Relaxed structures from a DFT study of these cases:
- H2 adsorbed on hydroxylated monoclinic ZrO2(-111), with 4.5 bridging OH per nm², carrying the product of O-H* + RuCp2 → O-Ru(C5H5)* + CpH
- the reaction Ru(C5H5)* + H2 → RuH(C5H5)* + H* (with that H on an atom that held the fragment) on hydroxylated monoclinic ZrO2(-111), with 4.5 bridging OH per nm², carrying the product of O-H* + RuCp2 → O-Ru(C5H5)* + CpH
- the reaction Ru(C5H5)* + H2 → RuH* + CpH on hydroxylated monoclinic ZrO2(-111), with 4.5 bridging OH per nm², carrying the product of O-H* + RuCp2 → O-Ru(C5H5)* + CpH

They can include metastable forms and reference structures, such as a clean host or a free molecule. Learned potentials proposed many of the starting structures, and made any amorphous part.

A slab (C5H16O78RuZr36), relaxed in r2SCAN+rVV10 with the first 45 atoms held:
136
Lattice="11.9703 0 0 -4.9808 11.1149 0 0 0 27.5" pbc="T T F"
H 0.136 2.003 6.001
H 6.455 5.707 6.001
H 0.808 9.414 6
H 7.439 2.71 6.131
H 1.79 6.416 6.131
H -3.862 10.115 6.135
O -0.314 2.757 6.399
O 6.005 6.461 6.4
O 0.357 10.167 6.4
O 7.946 3.331 6.665
O 2.297 7.037 6.664
O -3.355 10.739 6.665
O 10.665 0.424 7.316
O 5.014 4.129 7.315
O -0.636 7.834 7.316
O 4.15 0.677 7.63
O 8.146 0.699 7.563
Zr 9.684 2.355 7.648
O -1.501 4.382 7.631
O 2.496 4.404 7.561
Zr 4.033 6.059 7.648
O -3.154 8.109 7.562
O 4.819 8.087 7.63
Zr -1.617 9.764 7.648
Zr 3.741 2.632 8.046
Zr -1.91 6.337 8.046
Zr 4.411 10.042 8.046
Zr 6.226 0.108 8.101
Zr 0.575 3.813 8.1
Zr 6.894 7.518 8.101
O 1.75 2.014 8.175
O 8.07 5.719 8.178
O 2.42 9.424 8.178
Zr 0.501 0.4 8.405
Zr 6.821 4.106 8.405
Zr 1.17 7.811 8.405
O 5.89 2.14 8.743
O 0.24 5.845 8.743
O 6.559 9.55 8.743
O -0.659 2.231 9.026
O 5.661 5.936 9.027
O 0.01 9.641 9.027
O 8.57 3.07 9.241
O 2.919 6.775 9.241
O -2.731 10.48 9.24
O 3.798 3.025 9.984
O -1.858 6.713 9.992
O 4.469 10.419 9.988
O 6.687 0.195 10.309
O 1.034 3.902 10.322
O 7.358 7.602 10.323
O 0.244 0.31 10.549
O 6.564 4.024 10.548
O 0.913 7.724 10.545
Zr 5.56 2.028 10.84
Zr -0.091 5.737 10.848
Zr 6.238 9.437 10.846
O 4.242 0.468 10.995
O -1.404 4.166 11.026
O 4.913 7.876 11.021
Zr -0.283 2.334 11.17
Zr 6.034 6.048 11.167
Zr 0.393 9.75 11.159
Zr 8.619 3.549 11.263
Zr 2.963 7.275 11.273
Zr -2.677 10.962 11.267
O 9.74 1.721 11.413
O 4.085 5.44 11.428
O -1.558 9.134 11.417
Zr 8.421 0.15 11.58
Zr 2.771 3.871 11.581
Zr -2.861 7.567 11.598
O 1.784 1.872 11.883
O 8.096 5.58 11.902
O 2.443 9.292 11.891
O 7.298 1.989 12.106
O 1.641 5.711 12.133
O -3.995 9.391 12.123
O 4.531 2.886 12.428
O -1.08 6.604 12.442
O 5.215 10.289 12.439
O -0.231 2.796 13.197
O 6.086 6.545 13.196
O 0.441 10.273 13.154
O 8.983 3.636 13.4
O 3.274 7.364 13.421
O -2.3 11.057 13.406
O 8.107 0.056 13.687
O 2.436 3.749 13.688
O -3.173 7.461 13.728
Zr 1.54 1.767 14.02
Zr 7.812 5.474 14.025
Zr 2.163 9.267 14.084
O 0.278 0.165 14.257
Zr 7.766 2.075 14.333
O 6.584 3.888 14.281
Zr 2.13 5.782 14.335
Zr -3.526 9.504 14.344
Zr 4.587 3.258 14.362
Zr -1.107 6.863 14.424
Zr 5.28 10.658 14.376
O 0.915 7.609 14.516
O 5.822 1.516 14.785
O 9.852 1.495 14.802
Zr -1.354 3.489 14.785
O 0.171 5.141 14.819
O 4.184 5.219 14.755
Zr 4.953 7.251 14.789
Zr -0.607 10.995 14.795
O -1.362 8.893 14.85
O 6.536 8.904 14.875
O 3.318 1.782 15.139
O -2.376 5.404 15.144
O 4.012 9.164 15.106
O 1.043 10.053 15.649
O 0.397 2.53 15.771
O 6.69 6.281 15.771
O 8.636 3.087 16.047
O -2.669 10.525 16.043
O 3.084 6.806 16.057
H 0.916 3.157 16.284
H 7.195 6.941 16.257
H 1.848 0.165 16.423
H 8.18 3.846 16.428
H 2.6 7.558 16.429
Ru 0.077 8.4 16.434
H -1.638 6.213 17.447
H 1.044 5.971 17.634
C -0.945 6.99 17.733
C 0.471 6.857 17.865
H -2.246 8.803 18.014
C -1.272 8.342 18.083
C 1.022 8.096 18.326
C -0.074 9.018 18.457
H 2.057 8.284 18.571
H -0.003 10.055 18.747

A slab (C5H18O78RuZr36), relaxed in r2SCAN+rVV10 with the first 45 atoms held:
138
Lattice="11.9703 0 0 -4.9808 11.1149 0 0 0 27.5" pbc="T T F"
H 0.136 2.003 6.001
H 6.455 5.707 6.001
H 0.808 9.414 6
H 7.439 2.71 6.131
H 1.79 6.416 6.131
H -3.862 10.115 6.135
O -0.314 2.757 6.399
O 6.005 6.461 6.4
O 0.357 10.167 6.4
O 7.946 3.331 6.665
O 2.297 7.037 6.664
O -3.355 10.739 6.665
O 10.665 0.424 7.316
O 5.014 4.129 7.315
O -0.636 7.834 7.316
O 4.15 0.677 7.63
O 8.146 0.699 7.563
Zr 9.684 2.355 7.648
O -1.501 4.382 7.631
O 2.496 4.404 7.561
Zr 4.033 6.059 7.648
O -3.154 8.109 7.562
O 4.819 8.087 7.63
Zr -1.617 9.764 7.648
Zr 3.741 2.632 8.046
Zr -1.91 6.337 8.046
Zr 4.411 10.042 8.046
Zr 6.226 0.108 8.101
Zr 0.575 3.813 8.1
Zr 6.894 7.518 8.101
O 1.75 2.014 8.175
O 8.07 5.719 8.178
O 2.42 9.424 8.178
Zr 0.501 0.4 8.405
Zr 6.821 4.106 8.405
Zr 1.17 7.811 8.405
O 5.89 2.14 8.743
O 0.24 5.845 8.743
O 6.559 9.55 8.743
O -0.659 2.231 9.026
O 5.661 5.936 9.027
O 0.01 9.641 9.027
O 8.57 3.07 9.241
O 2.919 6.775 9.241
O -2.731 10.48 9.24
O 3.798 3.029 9.982
O -1.858 6.713 9.993
O 4.47 10.42 9.988
O 6.687 0.194 10.306
O 1.033 3.904 10.321
O 7.359 7.602 10.323
O 0.243 0.31 10.549
O 6.564 4.025 10.548
O 0.914 7.725 10.544
Zr 5.56 2.028 10.839
Zr -0.091 5.737 10.848
Zr 6.238 9.438 10.847
O 4.241 0.468 10.99
O -1.404 4.166 11.027
O 4.913 7.876 11.019
Zr -0.284 2.335 11.171
Zr 6.035 6.048 11.168
Zr 0.393 9.75 11.157
Zr 8.618 3.548 11.265
Zr 2.964 7.276 11.273
Zr -2.677 10.963 11.265
O 9.742 1.721 11.416
O 4.087 5.441 11.43
O -1.558 9.134 11.416
Zr 8.422 0.15 11.578
Zr 2.771 3.872 11.577
Zr -2.86 7.566 11.599
O 1.781 1.874 11.877
O 8.099 5.579 11.903
O 2.444 9.292 11.892
O 7.298 1.988 12.099
O 1.641 5.713 12.131
O -3.994 9.39 12.121
O 4.525 2.881 12.423
O -1.079 6.605 12.445
O 5.214 10.288 12.439
O -0.234 2.803 13.202
O 6.089 6.554 13.195
O 0.444 10.279 13.151
O 8.989 3.631 13.406
O 3.275 7.365 13.422
O -2.297 11.057 13.402
O 8.115 0.061 13.688
O 2.438 3.751 13.684
O -3.173 7.46 13.73
Zr 1.545 1.766 14.015
Zr 7.816 5.472 14.024
Zr 2.165 9.269 14.084
O 0.275 0.166 14.238
O 6.575 3.892 14.246
Zr 7.758 2.076 14.333
Zr 2.132 5.783 14.336
Zr -3.53 9.504 14.34
Zr 4.583 3.262 14.355
Zr -1.106 6.863 14.427
Zr 5.28 10.665 14.378
O 0.916 7.613 14.516
O 5.818 1.523 14.781
O 9.851 1.502 14.837
Zr -1.346 3.487 14.795
O 0.174 5.142 14.824
O 4.184 5.222 14.756
Zr 4.955 7.254 14.787
O -1.36 8.898 14.847
Zr -0.607 10.998 14.79
O 6.534 8.908 14.879
O 3.319 1.782 15.136
O -2.373 5.4 15.143
O 4.013 9.167 15.104
O 1.046 10.061 15.644
O 0.421 2.511 15.755
O 6.692 6.273 15.77
O -2.681 10.528 16.037
O 8.555 3.083 16.052
O 3.082 6.807 16.058
H 0.937 3.115 16.298
H 7.199 6.925 16.266
H 1.833 0.168 16.414
H 8.074 3.836 16.416
H 2.595 7.558 16.43
Ru 0.075 8.412 16.433
H -1.719 6.302 17.451
H -1.627 3.635 17.595
H 0.954 5.948 17.613
H -0.991 4.015 17.69
C -0.992 7.048 17.736
C 0.419 6.854 17.854
H -2.215 8.91 18.034
C -1.26 8.411 18.095
C 1.026 8.068 18.317
C -0.031 9.033 18.459
H 2.068 8.212 18.559
H 0.087 10.067 18.745

A slab (C5H18O78RuZr36), relaxed in r2SCAN+rVV10 with the first 45 atoms held:
138
Lattice="11.9703 0 0 -4.9808 11.1149 0 0 0 27.5" pbc="T T F"
H 0.136 2.003 6.001
H 6.455 5.707 6.001
H 0.808 9.414 6
H 7.439 2.71 6.131
H 1.79 6.416 6.131
H -3.862 10.115 6.135
O -0.314 2.757 6.399
O 6.005 6.461 6.4
O 0.357 10.167 6.4
O 7.946 3.331 6.665
O 2.297 7.037 6.664
O -3.355 10.739 6.665
O 10.665 0.424 7.316
O 5.014 4.129 7.315
O -0.636 7.834 7.316
O 4.15 0.677 7.63
O 8.146 0.699 7.563
Zr 9.684 2.355 7.648
O -1.501 4.382 7.631
O 2.496 4.404 7.561
Zr 4.033 6.059 7.648
O -3.154 8.109 7.562
O 4.819 8.087 7.63
Zr -1.617 9.764 7.648
Zr 3.741 2.632 8.046
Zr -1.91 6.337 8.046
Zr 4.411 10.042 8.046
Zr 6.226 0.108 8.101
Zr 0.575 3.813 8.1
Zr 6.894 7.518 8.101
O 1.75 2.014 8.175
O 8.07 5.719 8.178
O 2.42 9.424 8.178
Zr 0.501 0.4 8.405
Zr 6.821 4.106 8.405
Zr 1.17 7.811 8.405
O 5.89 2.14 8.743
O 0.24 5.845 8.743
O 6.559 9.55 8.743
O -0.659 2.231 9.026
O 5.661 5.936 9.027
O 0.01 9.641 9.027
O 8.57 3.07 9.241
O 2.919 6.775 9.241
O -2.731 10.48 9.24
O 3.797 3.024 9.983
O -1.859 6.713 9.992
O 4.468 10.419 9.988
O 6.686 0.195 10.309
O 1.034 3.902 10.322
O 7.358 7.602 10.322
O 0.244 0.31 10.548
O 6.564 4.024 10.547
O 0.913 7.725 10.544
Zr 5.56 2.028 10.839
Zr -0.091 5.737 10.848
Zr 6.238 9.437 10.846
O 4.242 0.467 10.999
O -1.404 4.167 11.026
O 4.913 7.876 11.021
Zr -0.283 2.333 11.169
Zr 6.034 6.048 11.167
Zr 0.392 9.751 11.164
Zr 8.619 3.549 11.262
Zr 2.962 7.277 11.273
Zr -2.676 10.961 11.269
O 9.741 1.72 11.413
O 4.085 5.441 11.428
O -1.558 9.133 11.418
Zr 8.421 0.15 11.58
Zr 2.771 3.872 11.579
Zr -2.862 7.566 11.598
O 1.784 1.869 11.883
O 8.097 5.58 11.901
O 2.44 9.293 11.892
O 7.298 1.989 12.103
O 1.641 5.712 12.132
O -3.996 9.391 12.121
O 4.532 2.889 12.423
O -1.079 6.605 12.442
O 5.213 10.288 12.438
O -0.231 2.798 13.195
O 6.088 6.545 13.195
O 0.436 10.269 13.164
O 8.983 3.635 13.398
O 3.275 7.366 13.421
O -2.298 11.053 13.412
O 8.107 0.056 13.687
O 2.435 3.749 13.684
O -3.171 7.462 13.728
Zr 1.539 1.764 14.019
Zr 7.813 5.473 14.024
Zr 2.162 9.266 14.087
O 0.276 0.165 14.255
Zr 7.766 2.075 14.33
O 6.583 3.887 14.277
Zr 2.131 5.781 14.333
Zr -3.526 9.502 14.346
Zr 4.586 3.258 14.357
Zr -1.106 6.864 14.424
Zr 5.279 10.658 14.375
O 0.917 7.606 14.515
O 5.822 1.514 14.773
O 9.852 1.496 14.803
Zr -1.352 3.489 14.781
O 0.171 5.139 14.818
O 4.184 5.218 14.751
Zr 4.955 7.253 14.788
Zr -0.605 10.994 14.812
O -1.362 8.893 14.865
O 6.532 8.902 14.873
O 3.314 1.785 15.132
O -2.375 5.403 15.14
O 4.012 9.166 15.108
O 1.048 10.042 15.66
O 0.397 2.53 15.77
O 6.691 6.278 15.77
O 8.627 3.085 16.047
O 3.091 6.805 16.056
O -2.691 10.518 16.051
H 0.915 3.163 16.277
H 7.197 6.932 16.263
H 1.81 0.15 16.428
H 8.167 3.841 16.428
H 2.608 7.557 16.431
Ru 0.08 8.381 16.445
H 5.088 0.75 17.373
H 4.381 0.983 17.427
H -1.574 6.123 17.399
H 1.115 5.965 17.614
C -0.909 6.917 17.706
C 0.51 6.826 17.854
H -2.271 8.68 18.009
C -1.283 8.25 18.078
C 1.014 8.072 18.343
C -0.112 8.957 18.479
H 2.04 8.29 18.6
H -0.081 9.984 18.806

A slab (C5H16O78RuZr36), relaxed in r2SCAN+rVV10 with the first 45 atoms held:
136
Lattice="11.9703 0 0 -4.9808 11.1149 0 0 0 27.5" pbc="T T F"
H 0.136 2.003 6.001
H 6.455 5.707 6.001
H 0.808 9.414 6
H 7.439 2.71 6.131
H 1.79 6.416 6.131
H -3.862 10.115 6.135
O -0.314 2.757 6.399
O 6.005 6.461 6.4
O 0.357 10.167 6.4
O 7.946 3.331 6.665
O 2.297 7.037 6.664
O -3.355 10.739 6.665
O 10.665 0.424 7.316
O 5.014 4.129 7.315
O -0.636 7.834 7.316
O 4.15 0.677 7.63
O 8.146 0.699 7.563
Zr 9.684 2.355 7.648
O -1.501 4.382 7.631
O 2.496 4.404 7.561
Zr 4.033 6.059 7.648
O -3.154 8.109 7.562
O 4.819 8.087 7.63
Zr -1.617 9.764 7.648
Zr 3.741 2.632 8.046
Zr -1.91 6.337 8.046
Zr 4.411 10.042 8.046
Zr 6.226 0.108 8.101
Zr 0.575 3.813 8.1
Zr 6.894 7.518 8.101
O 1.75 2.014 8.175
O 8.07 5.719 8.178
O 2.42 9.424 8.178
Zr 0.501 0.4 8.405
Zr 6.821 4.106 8.405
Zr 1.17 7.811 8.405
O 5.89 2.14 8.743
O 0.24 5.845 8.743
O 6.559 9.55 8.743
O -0.659 2.231 9.026
O 5.661 5.936 9.027
O 0.01 9.641 9.027
O 8.57 3.07 9.241
O 2.919 6.775 9.241
O -2.731 10.48 9.24
O 3.789 3.006 9.997
O -1.848 6.713 9.992
O 4.459 10.419 9.981
O 6.679 0.2 10.3
O 1.04 3.889 10.34
O 7.348 7.589 10.306
O 0.25 0.32 10.544
O 6.56 4.02 10.546
O 0.917 7.719 10.541
Zr 5.553 2.027 10.844
Zr 6.231 9.438 10.843
Zr -0.09 5.734 10.862
O 4.237 0.465 11.029
O -1.396 4.172 11.045
O 4.916 7.877 11.056
Zr 0.407 9.738 11.12
Zr -0.28 2.328 11.181
Zr 6.038 6.038 11.165
Zr 8.617 3.561 11.261
Zr 2.967 7.263 11.27
Zr -2.685 10.945 11.288
O 9.731 1.743 11.394
O 4.071 5.426 11.411
O -1.54 9.137 11.434
Zr 8.424 0.167 11.574
Zr 2.771 3.852 11.61
Zr -2.863 7.569 11.578
O 1.785 1.838 11.935
O 8.103 5.59 11.894
O 2.458 9.286 11.876
O 7.298 2.001 12.108
O 1.642 5.701 12.147
O -4.003 9.382 12.066
O 5.234 10.388 12.406
O 4.54 2.887 12.455
O -1.057 6.63 12.459
O 0.497 10.3 13.103
O -0.24 2.748 13.217
O 6.056 6.439 13.183
O 8.972 3.663 13.401
O 3.254 7.368 13.425
O -2.38 10.992 13.507
O 8.104 0.055 13.679
O 2.423 3.723 13.725
O -3.149 7.465 13.685
Zr 7.791 5.49 14.039
Zr 1.506 1.729 14.082
Zr 2.195 9.253 14.083
Zr 7.799 2.103 14.329
Zr 2.112 5.776 14.339
Zr 4.577 3.251 14.394
O 6.586 3.895 14.364
Zr -1.124 6.929 14.443
Zr -3.643 9.402 14.4
Zr 5.24 10.658 14.364
O 0.276 0.125 14.534
O 0.884 7.651 14.541
O 6.351 8.83 14.466
Zr -0.493 11.019 14.663
O 5.846 1.527 14.758
O 9.837 1.524 14.77
Zr -1.357 3.529 14.796
O 0.148 5.186 14.794
O 4.17 5.202 14.76
Zr 4.948 7.248 14.774
O -1.388 9.043 14.99
O -2.366 5.449 15.142
O 3.319 1.706 15.162
O 3.976 9.19 15.156
O 1.059 10.069 15.634
O 6.733 6.423 15.738
O 0.375 2.604 15.785
O 3.06 6.797 16.041
O 8.693 3.123 16.052
H 7.265 7.156 16.123
O -3.736 8.775 16.341
H 0.898 3.178 16.351
H 8.248 3.884 16.441
H 2.58 7.552 16.41
Ru 0.091 8.449 16.493
H -2.857 8.692 16.722
H 0.779 5.859 17.51
H -1.829 6.53 17.65
C 0.39 6.815 17.83
C -0.991 7.175 17.874
C 1.184 7.929 18.267
C -1.054 8.542 18.314
H 2.252 7.938 18.42
C 0.273 8.997 18.549
H -1.95 9.128 18.465
H 0.547 9.999 18.844

A slab (C5H18O78RuZr36), relaxed in r2SCAN+rVV10 with the first 45 atoms held:
138
Lattice="11.9703 0 0 -4.9808 11.1149 0 0 0 27.5" pbc="T T F"
H 0.136 2.003 6.001
H 6.455 5.707 6.001
H 0.808 9.414 6
H 7.439 2.71 6.131
H 1.79 6.416 6.131
H -3.862 10.115 6.135
O -0.314 2.757 6.399
O 6.005 6.461 6.4
O 0.357 10.167 6.4
O 7.946 3.331 6.665
O 2.297 7.037 6.664
O -3.355 10.739 6.665
O 10.665 0.424 7.316
O 5.014 4.129 7.315
O -0.636 7.834 7.316
O 4.15 0.677 7.63
O 8.146 0.699 7.563
Zr 9.684 2.355 7.648
O -1.501 4.382 7.631
O 2.496 4.404 7.561
Zr 4.033 6.059 7.648
O -3.154 8.109 7.562
O 4.819 8.087 7.63
Zr -1.617 9.764 7.648
Zr 3.741 2.632 8.046
Zr -1.91 6.337 8.046
Zr 4.411 10.042 8.046
Zr 6.226 0.108 8.101
Zr 0.575 3.813 8.1
Zr 6.894 7.518 8.101
O 1.75 2.014 8.175
O 8.07 5.719 8.178
O 2.42 9.424 8.178
Zr 0.501 0.4 8.405
Zr 6.821 4.106 8.405
Zr 1.17 7.811 8.405
O 5.89 2.14 8.743
O 0.24 5.845 8.743
O 6.559 9.55 8.743
O -0.659 2.231 9.026
O 5.661 5.936 9.027
O 0.01 9.641 9.027
O 8.57 3.07 9.241
O 2.919 6.775 9.241
O -2.731 10.48 9.24
O 3.797 3.024 9.984
O -1.859 6.713 9.992
O 4.469 10.418 9.988
O 6.686 0.194 10.309
O 1.034 3.902 10.322
O 7.358 7.602 10.322
O 0.244 0.309 10.548
O 6.564 4.024 10.547
O 0.913 7.725 10.544
Zr 5.56 2.028 10.839
Zr -0.091 5.737 10.848
Zr 6.238 9.437 10.846
O 4.242 0.467 10.997
O -1.404 4.166 11.024
O 4.913 7.876 11.02
Zr -0.283 2.333 11.169
Zr 6.034 6.048 11.167
Zr 0.392 9.751 11.163
Zr 8.619 3.549 11.262
Zr 2.963 7.277 11.273
Zr -2.676 10.961 11.268
O 9.74 1.72 11.411
O 4.085 5.44 11.425
O -1.558 9.134 11.416
Zr 8.421 0.149 11.58
Zr 2.771 3.871 11.579
Zr -2.862 7.566 11.597
O 1.784 1.87 11.882
O 8.097 5.58 11.901
O 2.441 9.292 11.892
O 7.299 1.989 12.103
O 1.641 5.713 12.131
O -3.996 9.391 12.122
O 4.531 2.889 12.424
O -1.08 6.604 12.442
O 5.214 10.289 12.438
O -0.232 2.797 13.195
O 6.087 6.546 13.195
O 0.437 10.27 13.163
O 8.983 3.634 13.398
O 3.275 7.365 13.421
O -2.298 11.053 13.411
O 8.107 0.056 13.687
O 2.434 3.75 13.684
O -3.172 7.461 13.728
Zr 1.539 1.765 14.018
Zr 7.812 5.473 14.023
Zr 2.161 9.266 14.086
O 0.277 0.165 14.256
Zr 7.765 2.075 14.329
O 6.583 3.887 14.276
Zr 2.131 5.782 14.333
Zr -3.526 9.503 14.346
Zr 4.586 3.258 14.358
Zr -1.107 6.863 14.424
Zr 5.279 10.658 14.376
O 0.916 7.606 14.514
O 5.821 1.514 14.772
O 9.852 1.496 14.801
Zr -1.353 3.488 14.782
O 0.171 5.139 14.816
O 4.183 5.217 14.752
Zr 4.955 7.252 14.789
Zr -0.606 10.993 14.811
O -1.361 8.892 14.863
O 6.534 8.902 14.872
O 3.314 1.786 15.131
O -2.376 5.402 15.14
O 4.012 9.165 15.107
O 1.047 10.042 15.659
O 0.396 2.53 15.771
O 6.691 6.279 15.77
O 8.628 3.084 16.047
O -2.685 10.521 16.049
O 3.092 6.805 16.057
H 0.914 3.166 16.276
H 7.197 6.934 16.261
H 1.82 0.154 16.426
H 8.169 3.842 16.426
H 2.61 7.558 16.431
Ru 0.079 8.381 16.443
H 5.103 0.779 17.389
H -1.588 6.135 17.4
H 4.394 1.003 17.459
H 1.101 5.958 17.61
C -0.917 6.924 17.707
C 0.502 6.824 17.852
H -2.266 8.696 18.011
C -1.281 8.26 18.079
C 1.016 8.067 18.34
C -0.104 8.959 18.478
H 2.043 8.277 18.595
H -0.066 9.986 18.803

A slab (C5H18O78RuZr36), relaxed in r2SCAN+rVV10 with the first 45 atoms held:
138
Lattice="11.9703 0 0 -4.9808 11.1149 0 0 0 27.5" pbc="T T F"
H 0.136 2.003 6.001
H 6.455 5.707 6.001
H 0.808 9.414 6
H 7.439 2.71 6.131
H 1.79 6.416 6.131
H -3.862 10.115 6.135
O -0.314 2.757 6.399
O 6.005 6.461 6.4
O 0.357 10.167 6.4
O 7.946 3.331 6.665
O 2.297 7.037 6.664
O -3.355 10.739 6.665
O 10.665 0.424 7.316
O 5.014 4.129 7.315
O -0.636 7.834 7.316
O 4.15 0.677 7.63
O 8.146 0.699 7.563
Zr 9.684 2.355 7.648
O -1.501 4.382 7.631
O 2.496 4.404 7.561
Zr 4.033 6.059 7.648
O -3.154 8.109 7.562
O 4.819 8.087 7.63
Zr -1.617 9.764 7.648
Zr 3.741 2.632 8.046
Zr -1.91 6.337 8.046
Zr 4.411 10.042 8.046
Zr 6.226 0.108 8.101
Zr 0.575 3.813 8.1
Zr 6.894 7.518 8.101
O 1.75 2.014 8.175
O 8.07 5.719 8.178
O 2.42 9.424 8.178
Zr 0.501 0.4 8.405
Zr 6.821 4.106 8.405
Zr 1.17 7.811 8.405
O 5.89 2.14 8.743
O 0.24 5.845 8.743
O 6.559 9.55 8.743
O -0.659 2.231 9.026
O 5.661 5.936 9.027
O 0.01 9.641 9.027
O 8.57 3.07 9.241
O 2.919 6.775 9.241
O -2.731 10.48 9.24
O 3.79 3.008 9.993
O -1.852 6.72 9.993
O 4.462 10.421 9.979
O 6.678 0.199 10.3
O 1.039 3.892 10.338
O 7.353 7.588 10.308
O 0.249 0.318 10.544
O 6.563 4.022 10.547
O 0.914 7.721 10.541
Zr 5.554 2.027 10.842
Zr 6.238 9.435 10.84
Zr -0.094 5.738 10.861
O 4.237 0.464 11.027
O -1.398 4.171 11.036
O 4.918 7.876 11.045
Zr 0.405 9.741 11.128
Zr -0.279 2.329 11.178
Zr 6.038 6.04 11.165
Zr 8.619 3.558 11.259
Zr 2.967 7.267 11.267
Zr -2.684 10.942 11.29
O 9.735 1.738 11.398
O 4.075 5.429 11.413
O -1.541 9.137 11.44
Zr 8.422 0.163 11.568
Zr 2.771 3.858 11.601
Zr -2.864 7.572 11.591
O 1.788 1.837 11.929
O 8.108 5.589 11.897
O 2.454 9.288 11.872
O 7.298 1.998 12.103
O 1.642 5.709 12.141
O -4.003 9.383 12.074
O 4.541 2.89 12.444
O 5.227 10.358 12.405
O -1.071 6.623 12.459
O 0.494 10.306 13.116
O -0.237 2.764 13.209
O 6.07 6.459 13.186
O 8.977 3.654 13.397
O 3.275 7.37 13.417
O -2.359 10.996 13.52
O 8.109 0.057 13.672
O 2.424 3.736 13.708
O -3.159 7.472 13.72
Zr 7.803 5.477 14.029
Zr 1.512 1.739 14.07
Zr 2.197 9.253 14.08
Zr 7.8 2.093 14.328
O 6.59 3.889 14.34
Zr 2.117 5.779 14.331
Zr 4.581 3.259 14.381
Zr -1.12 6.922 14.447
Zr -3.59 9.425 14.431
Zr 5.251 10.657 14.352
O 0.277 0.136 14.468
O 0.899 7.635 14.497
O 6.379 8.835 14.573
Zr -0.487 11.015 14.698
O 5.849 1.524 14.775
O 9.844 1.517 14.775
Zr -1.352 3.522 14.791
O 0.157 5.176 14.804
O 4.175 5.205 14.756
Zr 4.948 7.257 14.767
O -1.374 9.009 14.977
O 3.32 1.738 15.137
O -2.368 5.434 15.136
O 3.981 9.194 15.147
O 1.077 10.044 15.641
O 0.379 2.592 15.783
O 6.726 6.367 15.757
O 8.682 3.114 16.049
O 3.082 6.811 16.035
H 7.267 7.045 16.187
H 0.898 3.198 16.321
H 8.231 3.873 16.435
H 2.601 7.563 16.412
Ru 0.132 8.386 16.468
O -3.617 9.25 16.452
H 7.518 9.466 16.878
H 3.604 0.434 17.044
H -1.161 10.838 17.17
H 1.051 5.871 17.512
H -1.627 6.237 17.453
C -0.887 6.966 17.748
C 0.527 6.767 17.807
C -1.143 8.307 18.185
H -2.109 8.789 18.162
C 1.15 7.959 18.3
H 2.2 8.092 18.516
C 0.099 8.912 18.531
H 0.233 9.928 18.871
